Relaxed surfaces of SrBON (P-1)

Miller indices refer to the conventional cell with roughly a = 6.6 Å, b = 7.8 Å, c = 7.0 Å, alpha = 73.7°, beta = 116.5°, gamma = 90.0°. A slab's termination, or an adsorbate's site, needn't be the most stable one. Unless it was free, the lattice is the bulk crystal's, which may come from another functional.

A (10-1) slab (12 B, 12 N, 12 O and 12 Sr atoms), relaxed in r2SCAN:
48
Lattice="7.1669 0 0 2.1338 7.5518 0 0 0 26.5669" pbc="T T F"
O 6.519 5.349 8.048
B 7.754 4.991 8.565
N 7.984 3.563 8.87
N 8.695 6.074 8.941
Sr 5.202 3.666 9.008
Sr 6.175 7.422 9.08
Sr 0.488 0.916 9.345
O 2.696 1.966 9.318
B 2.137 3.268 9.361
B 2.801 5.618 9.458
O 3.947 6.455 9.541
N 2.988 4.276 10.016
N 5.56 1.544 10.785
B 6.372 2.577 11.447
O 5.861 3.873 11.404
B 5.662 0.259 11.488
O 6.627 7.031 11.525
Sr 8.085 4.913 11.578
Sr 3.335 2.261 11.862
Sr 4.435 5.833 11.936
N 7.648 2.28 12.084
N 9.036 7.358 12.096
B 0.66 0.877 12.417
O 1.801 0.543 13.194
O 2.741 4.368 13.372
B 3.882 4.035 14.15
N 4.061 2.632 14.483
N 4.807 5.105 14.471
Sr 2.241 6.63 14.631
Sr 1.207 2.65 14.705
O 7.216 5.433 15.042
Sr 5.758 7.55 14.989
B 5.337 2.334 15.119
B 6.047 4.652 15.079
O 5.848 1.039 15.163
N 6.149 3.368 15.782
N 1.554 0.636 16.551
O 2.729 6.009 17.026
B 3.875 6.845 17.109
B 2.405 1.643 17.206
O 1.846 2.945 17.249
Sr 4.054 3.995 17.222
Sr 7.668 5.041 17.487
Sr 6.507 1.246 17.559
N 5.147 6.389 17.626
N 3.725 1.349 17.697
B 6.089 7.472 18.002
O 7.324 7.114 18.519

A (01-1) slab (18 B, 18 N, 18 O and 18 Sr atoms), relaxed in r2SCAN:
72
Lattice="6.5843 0 0 3.0853 11.4581 0 0 0 27.9753" pbc="T T F"
O 4.453 6.485 7.703
Sr 5.607 4.533 8.281
Sr 2.261 6.558 8.643
B 4.961 7.251 8.746
O 1.533 4.06 8.842
N 3.469 2.503 9.027
B 2.844 3.763 9.338
N 4.136 8.329 9.318
N 6.245 6.823 9.352
Sr 1.127 1.5 9.465
B 4.65 2.155 9.788
O 5.164 0.871 9.983
B 4.942 9.326 10.019
O 4.468 10.639 10.119
N 3.399 4.766 10.272
B 6.771 7.713 10.372
N 5.436 3.222 10.47
Sr 8.696 9.979 10.451
N 6.17 8.971 10.757
B 4.599 4.31 10.974
O 8.022 7.371 10.973
Sr 7.459 4.801 11.289
Sr 3.944 7.051 11.67
O 1.51 1.824 11.789
O 5.062 4.954 12.125
Sr 5.682 11.13 12.226
Sr 5.674 1.857 12.597
O 8.136 10.763 12.85
B 1.968 2.44 12.951
N 3.407 9.187 13.058
Sr 7.498 8.246 13.449
B 2.82 10.466 13.413
N 1.147 3.544 13.456
N 3.168 1.976 13.624
B 4.588 8.846 13.84
O 5.04 7.521 13.945
O 8.078 5.883 14.03
B 1.947 4.558 14.135
N 3.367 11.427 14.351
Sr 5.62 5.157 14.526
N 5.387 9.859 14.52
B 3.714 2.937 14.562
N 3.128 4.216 14.917
B 4.567 10.963 15.024
O 4.983 2.64 15.125
Sr 4.359 0.088 15.378
Sr 0.853 2.273 15.749
O 8.057 8.45 15.85
O 1.94 0.121 16.186
Sr 2.591 6.353 16.305
Sr 5.66 8.602 16.686
O 5.097 6.033 17.003
B 8.52 9.093 17.001
N 6.949 4.432 17.219
Sr 4.423 3.425 17.524
N 7.682 10.181 17.505
B 6.348 5.69 17.604
N 3.136 8.637 17.703
O 2.066 2.764 17.857
O 4.87 1.074 17.992
B 1.593 4.077 17.956
B 8.468 11.248 18.187
Sr 2.322 0.445 18.51
N 6.873 6.58 18.623
B 3.69 9.641 18.637
N 2.398 5.074 18.658
N 3.065 10.9 18.948
O 5.002 9.344 19.133
B 8.157 6.152 19.229
Sr 4.274 6.845 19.332
Sr 7.512 8.87 19.695
O 2.081 6.918 20.272

A (011) slab (12 B, 12 N, 12 O and 12 Sr atoms), relaxed in r2SCAN:
48
Lattice="6.5843 0 0 -3.1352 8.3943 0 0 0 24.8925" pbc="T T F"
O 4.456 2.679 7.821
Sr -1.075 4.84 7.849
N 3.334 6.98 7.909
O 1.668 0.383 8.053
Sr 0.963 8.029 8.155
O 1.447 5.394 8.253
B -2.031 7.567 8.432
Sr 2.087 2.743 8.56
B 2.762 5.851 8.6
B 4.945 2.398 9.091
N -1.231 6.811 9.466
N -0.452 3.074 9.617
N 3.38 5.203 9.776
N 4.188 1.443 9.897
B -2.052 5.938 10.304
B 0.18 2.36 10.72
B 5.026 0.665 10.817
Sr 0.874 5.375 10.79
O 1.471 2.805 11.101
O 1.438 7.768 11.097
Sr 2.175 0.213 11.236
N -0.332 1.185 11.392
O -1.63 5.78 11.646
Sr 3.879 3.442 11.674
O 1.58 5.27 13.246
Sr 2.656 7.608 13.218
N 3.418 1.47 13.5
Sr 0.91 2.442 13.656
O 5.096 3.282 13.796
O -1.521 8.244 13.792
B 4.644 1.99 14.075
Sr -0.924 5.674 14.103
B 2.905 0.295 14.173
B 2.003 5.112 14.589
N 5.481 1.212 14.995
N 3.154 5.847 15.117
N 0.402 7.976 15.275
N 1.181 4.239 15.427
B 4.725 0.257 15.801
B 3.772 5.198 16.293
Sr -2.137 8.306 16.332
B 1.981 3.483 16.46
O -1.497 5.656 16.639
Sr -1.013 3.02 16.738
O 1.417 2.273 16.839
N 3.2 4.07 16.983
Sr 1.025 6.209 17.044
O 2.079 8.37 17.071

A (10-2) slab (24 B, 24 N, 24 O and 24 Sr atoms), relaxed in r2SCAN:
96
Lattice="7.8475 0 0 -1.9697 11.6871 0 0 0 28.717" pbc="T T F"
Sr 2.728 0.636 7.878
Sr 6.99 0.575 8.073
N -0.814 10.627 8.81
O 5.246 1.905 8.917
O 0.702 2.073 8.885
B 0.42 9.803 9.008
O 1.67 10.536 8.967
B -0.868 7.751 9.264
N 0.44 8.415 9.277
N 5.708 8.48 9.341
B 5.848 9.879 9.297
O -0.911 6.368 9.438
Sr 3.106 8.582 9.433
B 4.194 2.713 9.456
B 1.782 2.799 9.483
Sr 6.902 3.966 9.615
N 4.312 4.113 9.643
N 1.731 4.19 9.698
B 3.045 4.852 9.672
N 2.961 1.959 9.794
O 3.079 6.229 9.784
O 4.769 10.723 9.784
Sr 4.845 0.283 10.973
Sr 0.963 6.432 10.996
Sr 1.037 0.325 11.075
Sr 5.135 6.506 11.093
Sr 3.003 3.099 12.214
N 6.91 4.741 12.192
O 3.285 8.023 12.202
N 0.337 2.542 12.424
B 6.871 1.921 12.46
N 5.582 2.574 12.477
B 0.271 3.994 12.523
O 6.856 0.502 12.589
B 5.699 4.025 12.576
O 6.484 7.975 12.591
B 2.195 8.743 12.717
O 2.97 0.584 12.806
B -0.227 8.734 12.829
N -0.295 10.194 12.862
N 2.288 10.194 12.856
B 0.991 10.853 12.886
O 1.36 4.751 12.962
O 4.641 4.811 13.064
N 1.013 7.995 13.112
Sr 4.911 9.707 13.178
Sr -0.774 6.238 14.231
Sr 2.931 6.228 14.192
Sr 0.889 0.867 14.486
Sr 5.032 0.877 14.525
Sr 1.082 9.085 15.539
N 4.98 10.798 15.605
O 3.322 2.294 15.653
O 6.603 2.354 15.755
B 5.003 7.939 15.831
O 4.993 6.522 15.911
N 3.705 8.598 15.861
N 6.288 8.599 15.855
B -1.628 10.058 15.888
B 3.798 10.05 16
B 2.264 3.08 16.141
O 1.107 6.604 16.128
O -0.491 10.817 16.126
B -0.156 3.111 16.194
N 2.381 4.531 16.24
N -0.222 4.564 16.294
B 1.091 5.185 16.257
N 1.053 2.364 16.525
Sr 4.96 4.006 16.503
O 2.708 10.77 16.515
Sr 2.828 0.599 17.624
Sr -0.922 6.78 17.642
Sr 7 0.673 17.722
Sr 3.118 6.823 17.744
O 4.884 0.876 18.933
N 5.001 5.147 18.923
O 1.225 8.07 18.933
B 4.917 2.254 19.045
N 6.232 2.915 19.019
N 3.651 2.992 19.074
Sr 1.061 3.14 19.102
B 6.18 4.307 19.234
O 1.027 0.737 19.279
B 3.769 4.392 19.261
Sr 2.887 10.21 19.284
B 0.146 8.913 19.42
N 0.286 10.312 19.376
N 5.554 10.377 19.44
B -0.986 11.042 19.453
B 5.573 8.989 19.709
O -0.586 5.032 19.832
O 2.717 5.2 19.8
O 4.323 8.257 19.75
N -1.04 8.166 19.907
Sr 0.973 6.53 20.644
Sr 5.234 6.469 20.839

A (010) slab (12 B, 12 N, 12 O and 12 Sr atoms), relaxed in r2SCAN:
48
Lattice="6.5843 0 0 -3.1102 6.2685 0 0 0 29.3796" pbc="T T F"
O -1.66 4.274 8.036
Sr 2.541 5.326 8.065
N 0.063 6.109 8.263
B -1.168 5.434 8.597
Sr 0.671 2.092 8.902
O 5.036 1.185 9.14
B 3.709 0.679 9.299
N -2.05 5.944 9.724
O 1.964 3.87 9.806
Sr 4.345 3.424 10.437
N 3.121 0.905 10.626
B 1.9 0.145 10.831
B 1.494 3.655 11.113
N 0.274 2.899 11.318
Sr 5.648 0.325 11.485
O -1.659 6.12 12.127
N 2.303 4.182 12.202
B -0.266 3.006 12.665
O 5.056 2.419 12.904
Sr 2.614 1.712 13.154
B 1.507 4.513 13.382
N 0.341 3.731 13.767
Sr -2.172 4.728 14.064
O 1.945 5.612 14.143
O 1.529 0.656 15.237
Sr 5.646 1.541 15.316
N 3.134 2.538 15.612
B 1.967 1.756 15.998
Sr 0.86 4.557 16.225
O -1.582 3.85 16.476
B 3.74 3.262 16.714
N 1.171 2.087 17.178
O 5.133 0.149 17.253
Sr -2.174 5.944 17.895
N 3.2 3.369 18.062
B 1.98 2.614 18.267
B 1.574 6.124 18.548
N 0.353 5.363 18.754
Sr -0.87 2.844 18.942
O 1.51 2.398 19.574
N 5.524 0.324 19.655
B -0.235 5.589 20.081
O -1.562 5.083 20.239
Sr 2.803 4.176 20.478
B 4.642 0.835 20.783
N 3.411 0.16 21.117
Sr 0.933 0.943 21.315
O 5.134 1.995 21.343

A (10-1) slab (18 B, 18 N, 18 O and 18 Sr atoms), relaxed in r2SCAN with the first 28 atoms held:
72
Lattice="7.1669 0 0 2.1338 7.5518 0 0 0 32.2582" pbc="T T F"
B 0.666 0.863 12.408
O 1.805 0.52 13.175
O 2.737 4.392 13.391
B 3.877 4.048 14.159
N 4.059 2.643 14.463
N 4.793 5.121 14.496
Sr 1.217 2.664 14.676
Sr 2.218 6.641 14.669
Sr 5.738 7.548 14.963
B 5.331 2.335 15.092
B 6.047 4.663 15.078
O 7.188 5.474 15.085
O 5.801 1.028 15.171
N 6.168 3.36 15.72
N 1.566 0.671 16.539
O 1.932 3.003 17.087
B 2.402 1.696 17.166
O 2.68 6.109 17.173
B 3.821 6.921 17.18
Sr 4.129 4.035 17.296
Sr 6.517 1.368 17.582
Sr 7.65 4.942 17.589
N 3.675 1.388 17.795
N 5.075 6.462 17.762
B 5.991 7.535 18.099
O 7.13 7.191 18.867
O 5.929 3.512 19.083
B 7.068 3.168 19.851
O 6.52 5.353 8.05
B 7.756 4.995 8.565
N 7.986 3.566 8.869
N 8.698 6.077 8.942
Sr 5.206 3.667 9.01
Sr 6.176 7.426 9.084
Sr 0.491 0.92 9.345
O 2.703 1.972 9.309
B 2.141 3.272 9.357
B 2.803 5.622 9.459
O 3.948 6.459 9.545
N 2.991 4.279 10.016
N 5.56 1.54 10.785
B 6.379 2.57 11.445
O 5.867 3.866 11.412
B 5.657 0.257 11.493
O 6.62 7.03 11.529
Sr 8.087 4.917 11.575
Sr 3.339 2.266 11.86
Sr 4.43 5.828 11.94
N 7.663 2.266 12.063
N 9.025 7.353 12.109
N 8.01 4.23 20.15
N 7.237 1.765 20.195
Sr 5.438 5.756 20.318
Sr 4.395 1.766 20.398
O 3.248 4.553 20.729
Sr 8.947 6.666 20.683
O 1.867 0.165 20.846
B 1.355 1.462 20.814
B 2.077 3.774 20.765
N 2.174 2.492 21.473
N 6.877 7.305 22.242
O 5.92 5.125 22.713
B 7.064 5.961 22.799
B 5.593 0.76 22.901
O 5.031 2.06 22.95
Sr 7.242 3.111 22.914
Sr 2.528 0.364 23.248
Sr 3.691 4.158 23.174
N 8.337 5.506 23.316
N 6.915 0.465 23.389
B 2.112 6.589 23.693
O 3.347 6.231 24.208

A (01-1) slab (30 B, 30 N, 30 O and 30 Sr atoms), relaxed in r2SCAN with the first 48 atoms held:
120
Lattice="6.5843 0 0 3.0853 11.4581 0 0 0 36.1411" pbc="T T F"
O 8.064 5.873 14.076
B 1.93 4.549 14.153
N 3.379 11.424 14.37
Sr 5.604 5.146 14.511
N 5.392 9.854 14.531
B 3.694 2.922 14.565
N 3.102 4.191 14.94
B 4.581 10.961 15.041
O 4.956 2.609 15.127
Sr 4.352 0.051 15.33
Sr 0.859 2.252 15.754
O 8.042 8.52 15.866
O 1.966 0.127 16.192
Sr 2.565 6.395 16.304
Sr 5.657 8.596 16.728
O 5.052 6.038 16.932
B 8.513 9.143 17.017
N 6.906 4.455 17.118
Sr 4.404 3.501 17.547
B 6.314 5.725 17.493
N 7.702 10.25 17.527
N 3.13 8.681 17.688
B 1.494 4.097 17.905
O 1.944 2.774 17.983
O 4.954 1.116 18.159
B 8.49 11.251 18.236
N 6.853 6.668 18.453
Sr 2.494 0.39 18.594
N 2.282 5.098 18.614
B 3.669 9.623 18.648
N 3.077 10.893 19.023
B 8.055 6.205 19.124
O 4.931 9.31 19.21
Sr 4.327 6.752 19.413
Sr 7.419 8.954 19.837
O 4.932 3.763 19.949
O 1.941 6.828 20.275
Sr 6.039 1.638 20.387
Sr 2.546 3.84 20.811
O 1.942 1.281 21.014
B 5.403 4.387 21.1
N 6.881 11.157 21.201
B 3.204 0.969 21.576
N 4.592 5.494 21.61
Sr 4.379 10.202 21.63
N 6.604 3.924 21.771
B 8.053 10.799 21.988
O 8.504 9.476 22.066
O 4.452 6.487 7.699
Sr 5.605 4.534 8.273
Sr 2.257 6.56 8.641
B 4.96 7.254 8.742
O 1.524 4.06 8.83
N 3.458 2.5 9.019
B 2.836 3.762 9.325
N 4.135 8.332 9.312
N 6.243 6.825 9.352
Sr 1.116 1.502 9.458
B 4.64 2.153 9.781
O 5.15 0.869 9.984
B 4.939 9.33 10.014
O 4.462 10.641 10.115
N 3.392 4.767 10.257
B 6.768 7.716 10.372
N 5.428 3.222 10.459
Sr 8.691 9.982 10.458
N 6.167 8.975 10.752
B 4.59 4.311 10.96
O 8.017 7.371 10.978
Sr 7.453 4.797 11.282
Sr 3.948 7.058 11.662
O 1.49 1.827 11.78
O 5.052 4.953 12.111
Sr 5.668 11.132 12.224
Sr 5.661 1.862 12.596
B 1.951 2.441 12.942
O 8.141 10.767 12.864
N 3.414 9.193 13.06
B 2.831 10.469 13.425
N 1.134 3.545 13.452
Sr 7.498 8.243 13.461
N 3.151 1.972 13.609
B 4.595 8.846 13.841
O 5.05 7.521 13.924
O 4.933 7.828 22.217
B 5.388 6.503 22.3
N 3.747 1.918 22.532
N 5.765 0.345 22.689
B 7.153 4.879 22.716
Sr 2.486 7.105 22.68
N 6.57 6.156 23.081
B 4.947 1.449 23.199
O 1.843 4.582 23.277
Sr 1.238 2.028 23.545
Sr 4.316 4.216 23.917
O 4.932 10.395 24.03
O 5.408 2.064 24.361
Sr 6.035 8.29 24.479
Sr 9.115 10.552 24.859
O 8.551 7.977 25.163
B 5.393 11.038 25.181
N 3.817 6.373 25.389
N 1.47 0.669 25.682
Sr 7.877 5.367 25.683
B 3.216 7.632 25.769
N 6.592 10.581 25.884
O 5.521 4.707 26.026
B 5.045 6.019 26.127
O 1.748 3.021 26.158
B 2.259 1.737 26.36
Sr 5.782 2.389 26.683
B 4.062 0.128 26.816
N 5.849 7.017 26.829
N 3.741 8.523 26.789
N 3.44 1.39 27.122
O 8.459 11.288 27.311
B 5.024 8.095 27.399
Sr 7.727 8.788 27.5
Sr 4.378 10.814 27.868
O 5.532 8.861 28.442
